Relaxed crystal structures

K2TlGaO4 (I-4), relaxed in r2SCAN:
{"group": "I-4", "cell": {"a": 5.947, "c": 7.626}, "sites": [["K", "2b", 0, 0, 0.5], ["K", "2d", 0, 0.5, 0.75], ["Ga", "2a", 0, 0, 0], ["Tl", "2c", 0, 0.5, 0.25], ["O", "8g", 0.159, 0.222, 0.1187]]}

K2InGaO4 (I-4), relaxed in r2SCAN:
{"group": "I-4", "cell": {"a": 5.842, "c": 7.712}, "sites": [["K", "2b", 0, 0, 0.5], ["K", "2d", 0, 0.5, 0.75], ["Ga", "2a", 0, 0, 0], ["In", "2c", 0, 0.5, 0.25], ["O", "8g", 0.1494, 0.2315, 0.1202]]}

K8MnGa7O16(OH)4 (P1), relaxed in r2SCAN:
{"group": "P1", "cell": {"a": 5.633, "b": 5.633, "c": 18.123, "alpha": 89.01, "beta": 89.96, "gamma": 89.68}, "sites": [["Ga", "1a", 0, 0, 0], ["Ga", "1a", 0.5038, 0.0092, 0.8991], ["Ga", "1a", 0.9656, 0.4945, 0.1035], ["Ga", "1a", 0.4647, 0.4935, 0.2089], ["Ga", "1a", 0.5005, 0.9888, 0.314], ["Ga", "1a", -0.0014, 0.9838, 0.4179], ["Ga", "1a", 0.9585, 0.4764, 0.5194], ["K", "1a", 0.4771, 0.4743, 1.0016], ["K", "1a", 0.9823, 0.5383, 0.8894], ["K", "1a", 0.4885, 0.9675, 0.1054], ["K", "1a", -0.014, 1.023, 0.2095], ["K", "1a", 0.9801, 0.5208, 0.3134], ["K", "1a", 0.4787, 0.4483, 0.4168], ["K", "1a", 0.4713, 0.9284, 0.5313], ["K", "1a", 0.4406, 0.5328, 0.714], ["Mn", "1a", 0.0086, 0.0732, 0.7064], ["O", "1a", 0.8065, 0.9705, 0.6535], ["O", "1a", 0.9292, 0.3258, 0.7369], ["O", "1a", 0.05, 0.891, 0.7742], ["O", "1a", 0.2515, 0.0988, 0.6621], ["O", "1a", 0.5972, 0.7757, 0.8335], ["O", "1a", 0.3521, 0.2614, 0.8486], ["O", "1a", 0.7653, 0.1411, 0.9422], ["O", "1a", 0.2753, 0.8755, 0.9584], ["O", "1a", 0.8566, 0.7321, 0.0402], ["O", "1a", 0.1095, 0.2306, 0.0624], ["O", "1a", 0.1934, 0.621, 0.1644], ["O", "1a", 0.6936, 0.37, 0.1471], ["O", "1a", 0.6054, 0.7546, 0.2515], ["O", "1a", 0.3558, 0.2536, 0.2705], ["O", "1a", 0.7755, 0.1139, 0.3542], ["O", "1a", 0.2752, 0.8606, 0.3769], ["O", "1a", 0.8525, 0.7152, 0.4568], ["O", "1a", 0.1073, 0.2237, 0.4776], ["O", "1a", 0.6683, 0.3875, 0.5622], ["O", "1a", 0.1511, 0.6139, 0.5906], ["H", "1a", 0.7312, 0.8423, 0.8072], ["H", "1a", 0.218, 0.1769, 0.8291], ["H", "1a", 0.7032, 0.2694, 0.5999], ["H", "1a", 0.0453, 0.733, 0.61]]}

K8MnGa7O16(OH)4 (P1), relaxed in r2SCAN:
{"group": "P1", "cell": {"a": 5.562, "b": 5.559, "c": 19.712, "alpha": 85.02, "beta": 83.92, "gamma": 90.33}, "sites": [["Ga", "1a", 0, 0, 0], ["Ga", "1a", 0.5334, 0.0001, 0.9018], ["Ga", "1a", 1.0016, 0.4729, 0.0974], ["Ga", "1a", 0.4658, 0.4237, 0.1973], ["Ga", "1a", 0.3884, 0.8908, 0.2964], ["Ga", "1a", 0.8494, 0.8629, 0.3952], ["Ga", "1a", 0.8514, 0.3333, 0.4933], ["K", "1a", 0.541, 0.5162, 0.0034], ["K", "1a", 0.0899, 0.4892, 0.8907], ["K", "1a", 0.4645, 0.996, 0.0972], ["K", "1a", 0.9335, -0.1051, 0.1985], ["K", "1a", 0.9131, 0.3583, 0.2961], ["K", "1a", 0.3702, 0.3966, 0.393], ["K", "1a", 0.3329, 0.8671, 0.5048], ["K", "1a", 0.4882, 0.1671, 0.6977], ["Mn", "1a", -0.0096, -0.3046, 0.6947], ["O", "1a", 0.703, 0.7135, 0.6991], ["O", "1a", 1.0669, 0.4247, 0.681], ["O", "1a", 0.0788, 0.7633, 0.7655], ["O", "1a", 0.113, -0.1195, 0.6347], ["O", "1a", 0.6523, 0.7158, 0.8655], ["O", "1a", 0.4812, 0.2384, 0.8328], ["O", "1a", 0.7469, 0.1251, 0.9546], ["O", "1a", 0.2567, 0.8699, 0.9496], ["O", "1a", 0.8698, 0.7599, 0.0641], ["O", "1a", 0.1255, 0.2699, 0.0336], ["O", "1a", 0.262, 0.5734, 0.1396], ["O", "1a", 0.7536, 0.3166, 0.1543], ["O", "1a", 0.5478, 0.6334, 0.2588], ["O", "1a", 0.3089, 0.1415, 0.2355], ["O", "1a", 0.5903, 0.003, 0.3553], ["O", "1a", 0.0949, 0.7568, 0.3352], ["O", "1a", 0.7214, 0.6004, 0.4509], ["O", "1a", -0.0206, 0.1145, 0.4356], ["O", "1a", 0.6022, 0.2135, 0.5582], ["O", "1a", 0.1326, 0.4092, 0.5332], ["H", "1a", 0.7599, 0.7607, 0.8245], ["H", "1a", 0.5602, 0.389, 0.8404], ["H", "1a", 0.4585, 0.3048, 0.549], ["H", "1a", 0.0931, 0.4024, 0.5823]]}

K8MnGa4Al3O16(OH)4 (P1), relaxed in r2SCAN:
{"group": "P1", "cell": {"a": 5.493, "b": 5.499, "c": 19.803, "alpha": 84.88, "beta": 83.84, "gamma": 90.47}, "sites": [["Al", "1a", 0, 0, 0.001], ["Al", "1a", 0.5327, -0.0039, 0.9059], ["Ga", "1a", 0.0037, 0.4724, 0.0986], ["Ga", "1a", 0.4649, 0.417, 0.2006], ["Ga", "1a", 0.376, 0.8824, 0.3012], ["Ga", "1a", 0.8342, 0.8519, 0.4022], ["Al", "1a", 0.8396, 0.3198, 0.4998], ["K", "1a", 0.5453, 0.5105, 0.0052], ["K", "1a", 0.0953, 0.4949, 0.8936], ["K", "1a", 0.4637, 0.9963, 0.098], ["K", "1a", 0.9284, 0.8824, 0.2008], ["K", "1a", 0.9036, 0.342, 0.3019], ["K", "1a", 0.3571, 0.3921, 0.3995], ["K", "1a", 0.3197, 0.8548, 0.5105], ["K", "1a", 0.4927, 0.1656, 0.7035], ["Mn", "1a", 0.9731, 0.6792, 0.6994], ["O", "1a", 0.6816, 0.6933, 0.7039], ["O", "1a", 0.0534, 0.4059, 0.6867], ["O", "1a", 0.0616, 0.7525, 0.7694], ["O", "1a", 0.0947, 0.866, 0.6391], ["O", "1a", 0.632, 0.7218, 0.8688], ["O", "1a", 0.4931, 0.2295, 0.8401], ["O", "1a", 0.749, 0.0918, 0.9567], ["O", "1a", 0.2574, 0.8955, 0.9522], ["O", "1a", 0.8864, 0.7667, 0.0638], ["O", "1a", 0.106, 0.266, 0.0337], ["O", "1a", 0.2757, 0.565, 0.1384], ["O", "1a", 0.762, 0.3177, 0.1596], ["O", "1a", 0.5363, 0.6211, 0.2649], ["O", "1a", 0.3064, 0.1307, 0.2377], ["O", "1a", 0.5653, -0.0123, 0.3644], ["O", "1a", 0.0737, 0.7552, 0.3383], ["O", "1a", 0.725, 0.5797, 0.4578], ["O", "1a", 0.9525, 0.1062, 0.4446], ["O", "1a", 0.5972, 0.208, 0.562], ["O", "1a", 0.109, 0.3877, 0.5391], ["H", "1a", 0.7477, 0.7561, 0.8288], ["H", "1a", 0.5626, 0.3889, 0.845], ["H", "1a", 0.4456, 0.2915, 0.555], ["H", "1a", 0.0776, 0.3846, 0.5881]]}
